Relaxed structures from a DFT study of an adlayer of tmeda on Ni/Si-terminated NiSi(111)

They can include metastable forms and reference structures, such as a clean host or a free molecule. Learned potentials proposed many of the starting structures, and made any amorphous part.

A slab (C24H64N8Ni56Si64), relaxed in rev-vdW-DF2 with the first 68 atoms held:
216
Lattice="12.7812 0 0 -2.3901 12.0786 0 0 0 27.5" pbc="T T F"
Si 12.391 1.375 6
Si 5.402 4.395 6
Si 11.195 7.415 6
Si 4.207 10.434 6
Ni 7.761 0.351 6.214
Ni 0.773 3.371 6.214
Ni 6.566 6.391 6.214
Ni -0.422 9.41 6.214
Si 2.795 2.331 6.349
Si 8.588 5.351 6.349
Si 1.6 8.37 6.349
Si 7.393 11.39 6.349
Si 8.068 2.721 6.425
Si 1.08 5.741 6.425
Si 6.873 8.76 6.425
Si -0.115 11.78 6.425
Ni 10.09 1.681 6.56
Ni 3.102 4.701 6.56
Ni 8.895 7.721 6.56
Ni 1.907 10.74 6.56
Si 5.46 0.657 6.774
Si 11.253 3.677 6.774
Si 4.265 6.697 6.774
Si 10.058 9.716 6.774
Ni 4.741 2.824 7.511
Ni 10.534 5.844 7.511
Ni 3.546 8.863 7.511
Ni 9.339 11.883 7.511
Ni 1.213 1.257 7.78
Ni 7.007 4.277 7.78
Ni 0.018 7.296 7.78
Ni 5.811 10.316 7.78
Si 7.483 0.404 8.517
Si 0.494 3.424 8.517
Si 6.288 6.443 8.517
Si -0.701 9.463 8.517
Ni 8.646 2.4 8.731
Ni 1.658 5.42 8.731
Ni 7.451 8.439 8.731
Ni 0.463 11.459 8.731
Si 10.668 1.36 8.866
Si 3.16 1.75 8.942
Si 3.68 4.379 8.866
Si 8.953 4.77 8.942
Si 9.473 7.399 8.866
Si 1.965 7.789 8.942
Si 2.485 10.419 8.866
Si 7.758 10.809 8.942
Ni 5.182 0.71 9.077
Ni 10.975 3.73 9.077
Ni 3.987 6.749 9.077
Ni 9.78 9.769 9.077
Si 6.345 2.706 9.291
Si -0.643 5.725 9.291
Si 5.15 8.745 9.291
Si -1.838 11.765 9.291
Ni -0.167 1.853 10.028
Ni 5.627 4.873 10.028
Ni -1.362 7.892 10.028
Ni 4.432 10.912 10.028
Ni 9.087 0.286 10.296
Ni 2.099 3.305 10.296
Ni 7.892 6.325 10.296
Ni 0.903 9.345 10.296
Si 8.368 2.453 11.033
Si 1.38 5.472 11.033
Si 7.173 8.492 11.033
Si 0.185 11.512 11.033
Ni 3.731 1.44 11.264
Ni 9.528 4.462 11.252
Ni 2.534 7.48 11.256
Ni 8.325 10.5 11.276
Si 5.752 0.369 11.426
Si 11.03 0.789 11.436
Si 11.552 3.393 11.419
Si 4.039 3.811 11.448
Si 4.553 6.405 11.429
Si 9.83 6.834 11.449
Si 10.341 9.423 11.436
Si 2.843 9.85 11.444
Ni 6.058 2.744 11.594
Ni -0.93 5.766 11.593
Ni 4.858 8.78 11.586
Ni -2.124 11.801 11.589
Si 7.238 4.733 11.747
Si 1.444 1.714 11.764
Si 0.245 7.756 11.764
Si 6.037 10.773 11.774
Ni 7.693 0.888 12.586
Ni 0.707 3.911 12.589
Ni 6.492 6.927 12.589
Ni -0.501 9.945 12.585
Ni 9.94 2.313 12.845
Ni 2.946 5.333 12.864
Ni 8.735 8.353 12.883
Ni 1.75 11.37 12.862
Ni 11.493 0.411 13.647
Si 3.38 1.33 13.638
Si 9.17 4.347 13.61
Si 2.173 7.374 13.621
Ni 4.503 3.431 13.665
Ni 10.293 6.444 13.659
Ni 3.3 9.476 13.662
Si 7.967 10.397 13.66
Ni 6.821 4.593 13.923
Si 5.236 8.379 13.941
Si -1.741 11.391 13.949
Ni 1.041 1.581 13.957
Si 6.436 2.321 13.955
Si 11.897 2.795 13.962
Si -0.549 5.348 13.959
Si 4.899 5.824 13.994
Ni -0.173 7.625 13.956
Si 10.682 8.845 14.013
Ni 5.636 10.659 13.976
Si 3.709 11.863 13.982
Si 9.304 0.525 14.227
Si 2.316 3.508 14.222
Si 8.107 6.512 14.213
Si 1.1 9.547 14.219
H 10.435 2.729 16.117
H 8.672 2.968 16.063
H 3.185 5.763 16.093
H 2.277 11.581 16.138
H 1.4 5.785 16.197
H 0.537 11.918 16.194
H 11.422 0.637 16.272
N 9.32 0.959 16.309
H 6.66 8.248 16.305
H 3.165 9.446 16.294
H 5.341 11.665 16.32
H 4.388 3.65 16.373
N 2.287 3.873 16.361
H 7.282 4.732 16.381
N 8.049 6.697 16.419
H -0.495 8.513 16.36
H 8.342 8.778 16.362
N 1.094 9.872 16.369
H 0.208 3.777 16.52
H 9.715 5.412 16.528
H 10.118 7.139 16.507
H 1.013 2.215 16.569
C 9.478 2.411 16.558
C 2.314 5.333 16.611
H 2.122 8.044 16.639
C 1.334 11.306 16.635
H 3.473 2.167 16.745
H 6.077 5.986 16.733
H 8.047 11.28 16.708
C 10.542 0.288 16.832
C 7.622 8.072 16.809
C 2.275 9.111 16.845
C 3.514 3.253 16.911
C 7.111 5.671 16.933
C 9.413 6.397 16.908
C 8.139 0.336 17.025
H 6.072 0.945 17.041
C 1.069 3.247 16.955
H 10.587 9.844 17.025
H -1.138 11.244 17.035
C -0.119 9.287 17.056
H 5.231 9.301 17.154
H 7.157 2.305 17.284
C 7.009 1.235 17.54
C -1.256 10.225 17.464
H 9.497 2.612 17.641
H 11.648 4.649 17.704
H 2.394 5.543 17.692
H 1.423 11.492 17.718
H 10.644 0.538 17.901
H 2.399 9.273 17.931
H 6.157 11.854 17.877
H 3.598 3.472 17.989
H 7.261 5.503 18.013
H 9.434 6.394 18.012
H 0.229 8.767 17.963
C 5.315 9.326 18.249
C 7.502 8.287 18.325
C 1.007 3.249 18.489
H 4.739 10.191 18.612
H 4.85 8.398 18.663
N 6.706 9.466 18.669
H 9.265 10.577 18.721
C 11.66 4.359 18.763
H 7.052 7.388 18.807
H 8.503 8.416 18.769
H 12.594 0.005 18.926
H 4.727 1.183 18.855
H 1.573 2.389 18.883
H 1.478 4.165 18.92
N -1.445 10.269 18.924
N 6.819 1.057 18.99
N -0.374 3.123 18.958
H 10.619 4.216 19.088
C 10.129 11.016 19.237
H 5.516 2.736 19.276
H -0.69 5.206 19.349
C 5.555 1.631 19.422
H -0.145 11.916 19.378
H 8.872 1.173 19.474
H 0.603 10.286 19.455
H 7.995 2.729 19.637
C -0.323 10.846 19.646
C 7.912 1.623 19.766
C 6.756 9.696 20.107
H 9.945 10.991 20.322
C -0.411 2.737 20.361
H 7.797 9.814 20.438
H 6.198 10.611 20.355
H 5.398 1.425 20.492
H 0.124 1.788 20.505
H 11.326 2.599 20.68
H 6.306 8.852 20.682
H -0.527 10.8 20.726
H 7.751 1.418 20.835
H 0.052 3.503 21.027

A slab (C24H64N8Ni56Si64), relaxed in rev-vdW-DF2 with the first 68 atoms held:
216
Lattice="12.7812 0 0 -2.3901 12.0786 0 0 0 27.5" pbc="T T F"
Si 12.391 1.375 6
Si 5.402 4.395 6
Si 11.195 7.415 6
Si 4.207 10.434 6
Ni 7.761 0.351 6.214
Ni 0.773 3.371 6.214
Ni 6.566 6.391 6.214
Ni -0.422 9.41 6.214
Si 2.795 2.331 6.349
Si 8.588 5.351 6.349
Si 1.6 8.37 6.349
Si 7.393 11.39 6.349
Si 8.068 2.721 6.425
Si 1.08 5.741 6.425
Si 6.873 8.76 6.425
Si -0.115 11.78 6.425
Ni 10.09 1.681 6.56
Ni 3.102 4.701 6.56
Ni 8.895 7.721 6.56
Ni 1.907 10.74 6.56
Si 5.46 0.657 6.774
Si 11.253 3.677 6.774
Si 4.265 6.697 6.774
Si 10.058 9.716 6.774
Ni 4.741 2.824 7.511
Ni 10.534 5.844 7.511
Ni 3.546 8.863 7.511
Ni 9.339 11.883 7.511
Ni 1.213 1.257 7.78
Ni 7.007 4.277 7.78
Ni 0.018 7.296 7.78
Ni 5.811 10.316 7.78
Si 7.483 0.404 8.517
Si 0.494 3.424 8.517
Si 6.288 6.443 8.517
Si -0.701 9.463 8.517
Ni 8.646 2.4 8.731
Ni 1.658 5.42 8.731
Ni 7.451 8.439 8.731
Ni 0.463 11.459 8.731
Si 10.668 1.36 8.866
Si 3.16 1.75 8.942
Si 3.68 4.379 8.866
Si 8.953 4.77 8.942
Si 9.473 7.399 8.866
Si 1.965 7.789 8.942
Si 2.485 10.419 8.866
Si 7.758 10.809 8.942
Ni 5.182 0.71 9.077
Ni 10.975 3.73 9.077
Ni 3.987 6.749 9.077
Ni 9.78 9.769 9.077
Si 6.345 2.706 9.291
Si -0.643 5.725 9.291
Si 5.15 8.745 9.291
Si -1.838 11.765 9.291
Ni -0.167 1.853 10.028
Ni 5.627 4.873 10.028
Ni -1.362 7.892 10.028
Ni 4.432 10.912 10.028
Ni 9.087 0.286 10.296
Ni 2.099 3.305 10.296
Ni 7.892 6.325 10.296
Ni 0.903 9.345 10.296
Si 8.368 2.453 11.033
Si 1.38 5.472 11.033
Si 7.173 8.492 11.033
Si 0.185 11.512 11.033
Ni 3.732 1.444 11.26
Ni 9.523 4.461 11.259
Ni 2.539 7.479 11.264
Ni 8.327 10.5 11.278
Si 5.754 0.375 11.419
Si 11.03 0.789 11.445
Si 11.545 3.391 11.421
Si 4.039 3.813 11.446
Si 4.561 6.403 11.436
Si 9.834 6.828 11.448
Si 10.348 9.432 11.417
Si 2.839 9.855 11.436
Ni 6.059 2.746 11.592
Ni -0.926 5.763 11.601
Ni 4.853 8.787 11.575
Ni -2.123 11.806 11.597
Si 1.444 1.718 11.757
Si 7.233 4.737 11.77
Si 0.249 7.755 11.763
Si 6.041 10.773 11.763
Ni 7.691 0.887 12.601
Ni 0.701 3.911 12.601
Ni 6.502 6.925 12.589
Ni -0.492 9.951 12.587
Ni 9.926 2.3 12.853
Ni 2.953 5.336 12.867
Ni 8.735 8.342 12.873
Ni 1.742 11.37 12.851
Si 3.381 1.332 13.629
Si 9.174 4.347 13.624
Si 2.168 7.368 13.635
Ni 11.485 0.402 13.666
Ni 4.511 3.434 13.659
Ni 10.303 6.438 13.667
Ni 3.288 9.475 13.653
Si 7.965 10.369 13.669
Ni 1.036 1.58 13.944
Si 5.195 8.356 13.892
Si 10.698 8.83 13.933
Si 6.455 2.346 13.952
Si 11.879 2.782 13.953
Ni 6.828 4.622 13.968
Si -0.55 5.347 13.979
Si 4.904 5.828 14.024
Ni -0.161 7.622 13.957
Ni 5.623 10.627 13.95
Si -1.747 11.39 13.959
Si 3.697 11.845 13.951
Si 9.303 0.47 14.234
Si 2.326 3.509 14.211
Si 8.127 6.529 14.237
Si 1.112 9.553 14.226
H 6.825 8.482 16.042
H 7.161 0.564 16.143
H 10.337 2.632 16.085
H 8.561 2.833 16.108
H 2.166 11.727 16.098
H 3.212 5.71 16.193
H 1.426 5.756 16.196
N 9.242 0.848 16.336
H 6.025 6.935 16.327
H -1.007 9.913 16.256
H 0.397 11.93 16.255
H 0.931 2.209 16.419
H 4.367 3.57 16.407
N 2.271 3.826 16.352
N 8.117 6.878 16.384
H 10.195 7.205 16.412
H 9.209 8.691 16.381
H 3.153 9.531 16.44
N 1.083 9.935 16.357
H 11.319 0.484 16.474
H 0.187 3.801 16.485
C 9.406 2.302 16.568
C 2.308 5.277 16.648
C 1.27 11.376 16.633
H 3.424 2.09 16.709
H 7.363 4.924 16.659
H 9.141 5.073 16.684
C 6.84 7.584 16.687
H 2.107 8.112 16.674
H -0.276 8.373 16.68
H 7.898 11.132 16.742
C 9.283 7.678 16.807
C 10.393 0.129 16.948
C 7.94 0.358 16.898
C 1.023 3.207 16.883
C 3.476 3.168 16.913
C 2.231 9.175 16.923
C -0.228 9.454 16.889
C 8.203 5.539 17.017
H 5.619 11.34 16.964
H 9.469 2.498 17.649
H 2.327 5.449 17.739
H 1.405 11.545 17.716
H 11.642 4.671 17.851
H 5.305 5.701 17.886
H 9.333 7.73 17.91
H 10.412 0.327 18.031
H 7.27 2.074 18.012
H 3.539 3.348 18
H 5.682 8.718 18.048
H 2.262 9.313 18.015
H 8.178 5.64 18.113
C 6.587 8.06 18.113
C 7.446 1.001 18.191
C -0.579 9.792 18.334
H 6.438 0.556 18.386
C 0.913 3.073 18.406
H 0.375 7.284 18.425
H 7.414 8.709 18.45
H -1.655 9.509 18.462
H -0.539 10.883 18.482
H 1.478 2.188 18.742
N -0.491 2.88 18.768
C 11.571 4.144 18.815
H 4.282 6.821 18.837
H 1.346 3.95 18.943
C 5.217 6.211 18.855
H 10.506 3.961 19.022
N 6.394 7.023 19.125
H 6.355 10.917 19.067
N 8.306 0.877 19.367
C 0.087 7.722 19.391
N 0.241 9.168 19.372
H -0.815 4.818 19.611
H 5.112 5.443 19.637
H -0.963 7.413 19.607
H -0.143 1.17 19.934
C 5.977 11.586 19.852
C 12.129 2.143 20.009
H 7.883 2.818 20.052
H 11.059 1.956 20.186
H 0.738 7.291 20.167
H 4.979 11.206 20.173
C 7.866 1.78 20.419
C 6.312 7.62 20.449
H 5.44 8.307 20.553
H 7.227 8.194 20.658
C -0.066 9.736 20.674
H 0.108 10.822 20.659
H 6.662 11.524 20.711
H 6.831 1.555 20.77
H -0.241 2.684 20.895
H -1.126 9.559 20.977
H 6.216 6.831 21.209
H 8.541 1.706 21.284
H 0.585 9.291 21.439

A slab (C24H64N8Ni56Si64), relaxed in rev-vdW-DF2 with the first 68 atoms held:
216
Lattice="12.7812 0 0 -2.3901 12.0786 0 0 0 27.5" pbc="T T F"
Si 12.391 1.375 6
Si 5.402 4.395 6
Si 11.195 7.415 6
Si 4.207 10.434 6
Ni 7.761 0.351 6.214
Ni 0.773 3.371 6.214
Ni 6.566 6.391 6.214
Ni -0.422 9.41 6.214
Si 2.795 2.331 6.349
Si 8.588 5.351 6.349
Si 1.6 8.37 6.349
Si 7.393 11.39 6.349
Si 8.068 2.721 6.425
Si 1.08 5.741 6.425
Si 6.873 8.76 6.425
Si -0.115 11.78 6.425
Ni 10.09 1.681 6.56
Ni 3.102 4.701 6.56
Ni 8.895 7.721 6.56
Ni 1.907 10.74 6.56
Si 5.46 0.657 6.774
Si 11.253 3.677 6.774
Si 4.265 6.697 6.774
Si 10.058 9.716 6.774
Ni 4.741 2.824 7.511
Ni 10.534 5.844 7.511
Ni 3.546 8.863 7.511
Ni 9.339 11.883 7.511
Ni 1.213 1.257 7.78
Ni 7.007 4.277 7.78
Ni 0.018 7.296 7.78
Ni 5.811 10.316 7.78
Si 7.483 0.404 8.517
Si 0.494 3.424 8.517
Si 6.288 6.443 8.517
Si -0.701 9.463 8.517
Ni 8.646 2.4 8.731
Ni 1.658 5.42 8.731
Ni 7.451 8.439 8.731
Ni 0.463 11.459 8.731
Si 10.668 1.36 8.866
Si 3.16 1.75 8.942
Si 3.68 4.379 8.866
Si 8.953 4.77 8.942
Si 9.473 7.399 8.866
Si 1.965 7.789 8.942
Si 2.485 10.419 8.866
Si 7.758 10.809 8.942
Ni 5.182 0.71 9.077
Ni 10.975 3.73 9.077
Ni 3.987 6.749 9.077
Ni 9.78 9.769 9.077
Si 6.345 2.706 9.291
Si -0.643 5.725 9.291
Si 5.15 8.745 9.291
Si -1.838 11.765 9.291
Ni -0.167 1.853 10.028
Ni 5.627 4.873 10.028
Ni -1.362 7.892 10.028
Ni 4.432 10.912 10.028
Ni 9.087 0.286 10.296
Ni 2.099 3.305 10.296
Ni 7.892 6.325 10.296
Ni 0.903 9.345 10.296
Si 8.368 2.453 11.033
Si 1.38 5.472 11.033
Si 7.173 8.492 11.033
Si 0.185 11.512 11.033
Ni 3.733 1.438 11.247
Ni 9.528 4.458 11.262
Ni 2.532 7.479 11.264
Ni 8.333 10.498 11.261
Si 5.758 0.368 11.43
Si 11.544 3.383 11.438
Si 4.034 3.817 11.428
Si 4.556 6.407 11.431
Si 10.347 9.419 11.437
Si 2.839 9.855 11.432
Si 11.03 0.788 11.452
Si 9.835 6.824 11.462
Ni 6.054 2.744 11.572
Ni -0.928 5.761 11.607
Ni 4.854 8.784 11.57
Ni -2.122 11.797 11.596
Si 1.437 1.716 11.752
Si 7.24 4.731 11.757
Si 0.242 7.756 11.763
Si 6.045 10.769 11.755
Ni 7.703 0.88 12.589
Ni 0.694 3.913 12.606
Ni 6.501 6.92 12.581
Ni -0.501 9.949 12.604
Ni 9.935 2.301 12.877
Ni 2.949 5.339 12.866
Ni 8.734 8.336 12.878
Ni 1.756 11.376 12.856
Si 3.365 1.34 13.592
Ni 4.509 3.44 13.619
Si 9.165 4.342 13.631
Si 2.168 7.368 13.636
Ni 3.304 9.479 13.637
Si 7.98 10.381 13.628
Ni 11.504 0.404 13.67
Ni 10.287 6.444 13.697
Ni 1.031 1.589 13.937
Si 6.421 2.322 13.902
Ni 6.821 4.597 13.943
Si 5.214 8.361 13.891
Ni 5.632 10.639 13.94
Si 11.88 2.801 14.008
Si -0.552 5.351 13.993
Si 4.904 5.823 14.002
Ni -0.17 7.623 13.953
Si 10.677 8.836 14.005
Si -1.73 11.396 13.974
Si 3.714 11.86 14
Si 9.329 0.458 14.235
Si 2.333 3.507 14.206
Si 8.098 6.502 14.244
Si 1.124 9.549 14.209
H 1.41 11.839 15.652
H 7.802 2.357 16.035
H 9.485 2.93 16.081
H 3.092 5.667 16.107
H 6.478 8.455 16.051
H 8.171 8.995 16.072
H 3.722 2.009 16.243
N 2.444 3.673 16.344
N 1.163 9.865 16.316
N 9.261 0.856 16.392
H 11.327 1.281 16.388
H 4.563 3.567 16.375
N 7.909 6.935 16.426
H 3.258 9.488 16.352
C 8.768 2.242 16.548
H 9.963 7.393 16.506
H 2.211 8.052 16.455
H 7.298 0.149 16.559
H 1.324 1.896 16.582
H 0.371 3.4 16.587
H 10.049 4.976 16.562
H 5.914 6.308 16.613
H -0.145 8.222 16.567
C 7.444 8.331 16.558
H -0.933 9.825 16.574
H 8.857 10.896 16.573
C 1.235 11.35 16.624
C 3.701 2.988 16.736
H 1.425 5.479 16.687
H 7.096 5.001 16.791
C 2.452 5.097 16.803
C 2.333 9.089 16.792
H 6.134 10.979 16.804
C 1.304 2.938 16.936
C -0.051 9.264 16.913
C 6.895 6.052 17.04
H 0.234 11.665 16.954
C 5.885 12.027 17.017
H 5.225 0.606 17.09
C 10.599 0.809 17.072
C 9.222 6.872 17.14
C 9.725 5.484 17.486
C 8.681 11.503 17.477
H 8.654 2.477 17.623
H 7.343 8.591 17.63
C 2.303 11.867 17.603
H 11.467 3.647 17.718
H 3.727 2.839 17.826
H 3.079 11.102 17.817
H 8.91 4.882 17.948
H 2.375 9.094 17.891
H 10.495 1.434 17.975
H 1.366 2.959 18.038
H 0.023 9.286 18.012
H 10.157 9.45 17.975
H 8.231 0.127 18.109
H 6.882 6.2 18.138
H 9.081 7.449 18.07
H 7.888 11.006 18.081
H 4.073 5.174 18.225
C 2.977 5.276 18.236
N 9.927 11.515 18.258
N 10.869 5.53 18.404
H 0.575 6.41 18.45
C 11.298 4.166 18.67
N 2.661 6.595 18.77
C 10.121 10.179 18.796
N 4.168 0.349 18.854
H 5.645 1.845 18.907
H 2.591 4.478 18.915
H 12.341 1.436 18.953
H 10.531 3.593 19.245
C 1.29 6.673 19.243
H 0.348 10.933 19.196
C 12.337 0.41 19.342
H -0.549 4.166 19.251
H 4.619 7 19.414
H -1.717 10.125 19.358
H 10.433 7.275 19.537
H 9.293 9.882 19.485
C 5.225 1.061 19.556
H 1.066 7.698 19.575
C 10.573 6.194 19.669
C 1.182 11.423 19.714
C 3.593 6.994 19.811
H 0.48 0.272 19.922
H 6.062 0.389 19.863
H 11.473 0.299 20.041
H 1.912 10.636 20.027
H 1.115 5.989 20.109
H 9.662 5.777 20.161
H 3.351 8.011 20.155
H 11.42 6.049 20.354
H 4.819 1.535 20.462
H 0.787 11.899 20.624
H 3.565 6.319 20.7

A slab (C24H64N8Ni56Si64), relaxed in rev-vdW-DF2 with the first 68 atoms held:
216
Lattice="12.7812 0 0 -2.3901 12.0786 0 0 0 27.5" pbc="T T F"
Si 12.391 1.375 6
Si 5.402 4.395 6
Si 11.195 7.415 6
Si 4.207 10.434 6
Ni 7.761 0.351 6.214
Ni 0.773 3.371 6.214
Ni 6.566 6.391 6.214
Ni -0.422 9.41 6.214
Si 2.795 2.331 6.349
Si 8.588 5.351 6.349
Si 1.6 8.37 6.349
Si 7.393 11.39 6.349
Si 8.068 2.721 6.425
Si 1.08 5.741 6.425
Si 6.873 8.76 6.425
Si -0.115 11.78 6.425
Ni 10.09 1.681 6.56
Ni 3.102 4.701 6.56
Ni 8.895 7.721 6.56
Ni 1.907 10.74 6.56
Si 5.46 0.657 6.774
Si 11.253 3.677 6.774
Si 4.265 6.697 6.774
Si 10.058 9.716 6.774
Ni 4.741 2.824 7.511
Ni 10.534 5.844 7.511
Ni 3.546 8.863 7.511
Ni 9.339 11.883 7.511
Ni 1.213 1.257 7.78
Ni 7.007 4.277 7.78
Ni 0.018 7.296 7.78
Ni 5.811 10.316 7.78
Si 7.483 0.404 8.517
Si 0.494 3.424 8.517
Si 6.288 6.443 8.517
Si -0.701 9.463 8.517
Ni 8.646 2.4 8.731
Ni 1.658 5.42 8.731
Ni 7.451 8.439 8.731
Ni 0.463 11.459 8.731
Si 10.668 1.36 8.866
Si 3.16 1.75 8.942
Si 3.68 4.379 8.866
Si 8.953 4.77 8.942
Si 9.473 7.399 8.866
Si 1.965 7.789 8.942
Si 2.485 10.419 8.866
Si 7.758 10.809 8.942
Ni 5.182 0.71 9.077
Ni 10.975 3.73 9.077
Ni 3.987 6.749 9.077
Ni 9.78 9.769 9.077
Si 6.345 2.706 9.291
Si -0.643 5.725 9.291
Si 5.15 8.745 9.291
Si -1.838 11.765 9.291
Ni -0.167 1.853 10.028
Ni 5.627 4.873 10.028
Ni -1.362 7.892 10.028
Ni 4.432 10.912 10.028
Ni 9.087 0.286 10.296
Ni 2.099 3.305 10.296
Ni 7.892 6.325 10.296
Ni 0.903 9.345 10.296
Si 8.368 2.453 11.033
Si 1.38 5.472 11.033
Si 7.173 8.492 11.033
Si 0.185 11.512 11.033
Ni 9.53 4.461 11.246
Ni 3.733 1.441 11.258
Ni 2.534 7.481 11.262
Ni 8.328 10.5 11.27
Si 5.755 0.371 11.422
Si 11.031 0.787 11.443
Si 11.551 3.391 11.418
Si 4.039 3.812 11.445
Si 4.555 6.408 11.429
Si 9.835 6.83 11.443
Si 10.347 9.427 11.43
Si 2.846 9.848 11.446
Ni 6.06 2.745 11.594
Ni -0.926 5.765 11.596
Ni 4.862 8.783 11.595
Ni -2.124 11.803 11.596
Si 7.24 4.733 11.743
Si 1.444 1.716 11.76
Si 0.246 7.759 11.768
Si 6.041 10.775 11.771
Ni 7.695 0.886 12.594
Ni 0.706 3.913 12.594
Ni 6.492 6.926 12.596
Ni -0.501 9.951 12.604
Ni 9.935 2.306 12.844
Ni 2.945 5.336 12.863
Ni 8.731 8.344 12.867
Ni 1.748 11.369 12.853
Si 3.377 1.331 13.626
Si 9.175 4.345 13.599
Si 2.177 7.376 13.636
Ni 11.489 0.418 13.667
Ni 4.507 3.432 13.658
Ni 10.301 6.447 13.653
Ni 3.304 9.475 13.67
Si 7.976 10.394 13.652
Ni 1.038 1.59 13.95
Ni 6.822 4.589 13.917
Si 6.433 2.319 13.955
Si 11.888 2.798 13.957
Si -0.544 5.354 13.968
Si 4.898 5.819 13.988
Ni -0.164 7.631 13.963
Si 5.234 8.37 13.958
Si 10.674 8.829 13.982
Ni 5.641 10.646 13.97
Si -1.749 11.401 13.96
Si 3.705 11.846 13.964
Si 9.305 0.505 14.242
Si 2.326 3.513 14.216
Si 8.116 6.499 14.209
Si 1.117 9.562 14.23
H 10.31 2.781 16.019
H 8.532 2.948 16.027
H 2.146 11.748 16.113
H 7.215 0.46 16.157
H 3.241 5.733 16.186
H 1.455 5.775 16.224
H 6.857 8.416 16.176
H 8.587 8.732 16.195
H -1.028 9.934 16.229
H 0.375 11.951 16.243
N 9.259 0.983 16.332
H 0.973 2.226 16.442
H 4.405 3.6 16.381
N 2.308 3.846 16.367
N 8.073 6.711 16.37
N 1.061 9.956 16.362
H 11.354 0.728 16.468
C 9.384 2.45 16.511
H 0.226 3.816 16.538
H 7.202 4.794 16.48
H 9.619 5.285 16.514
H 10.174 6.971 16.493
H 3.128 9.559 16.479
H 6.047 6.134 16.599
C 1.242 11.398 16.635
H 3.477 2.117 16.712
C 2.346 5.297 16.659
H 2.082 8.136 16.699
C 7.794 8.144 16.69
H -0.304 8.395 16.664
H 8.008 11.33 16.756
C 10.447 0.333 16.948
C 7.99 0.458 16.943
C 1.072 3.22 16.915
C 3.526 3.197 16.907
C 7.042 5.792 16.916
C 9.399 6.295 16.883
C 2.199 9.201 16.947
C -0.258 9.476 16.875
H 5.772 11.478 17.187
H 5.183 8.179 17.427
H 9.434 2.684 17.585
H 1.361 11.57 17.721
H 7.135 2.251 17.763
H 2.387 5.473 17.75
H 10.466 0.547 18.028
H 3.611 3.385 17.993
H 11.704 4.643 17.952
H 7.098 5.772 18.015
H 9.397 6.29 17.988
H 2.213 9.341 18.04
C 7.405 1.242 18.114
C 7.755 8.535 18.167
H 7.745 9.653 18.192
C -0.642 9.81 18.311
H 6.438 0.74 18.369
C 0.995 3.069 18.438
H 0.315 7.299 18.416
H -1.724 9.531 18.405
C 5.342 8.436 18.484
H -0.602 10.901 18.465
H 5.205 9.538 18.588
H 8.693 8.236 18.664
H 1.581 2.191 18.753
N -0.398 2.848 18.828
C 11.644 4.098 18.905
N 6.647 7.985 18.946
H 1.424 3.948 18.975
H 10.584 3.89 19.112
H 4.555 7.942 19.075
N 8.246 1.389 19.302
C -0.014 7.731 19.371
N 0.142 9.178 19.369
H 6.478 11.459 19.364
H -1.075 7.424 19.538
H 7.667 3.382 19.635
H -0.748 4.764 19.712
C 8.408 0.134 20.016
H -0.012 1.125 19.964
C 12.26 2.095 20.064
C 7.72 2.425 20.178
H 0.599 7.293 20.172
H 11.195 1.906 20.268
C 6.829 8.245 20.363
H 5.047 11.803 20.382
H 6.698 2.188 20.557
H 6.842 9.332 20.611
H 7.782 7.81 20.703
C -0.215 9.734 20.665
H -0.039 10.82 20.667
H 9.068 0.279 20.884
H -0.089 2.628 20.944
H 6.013 7.778 20.934
H -1.286 9.557 20.923
H 8.383 2.553 21.046
H 0.405 9.28 21.451
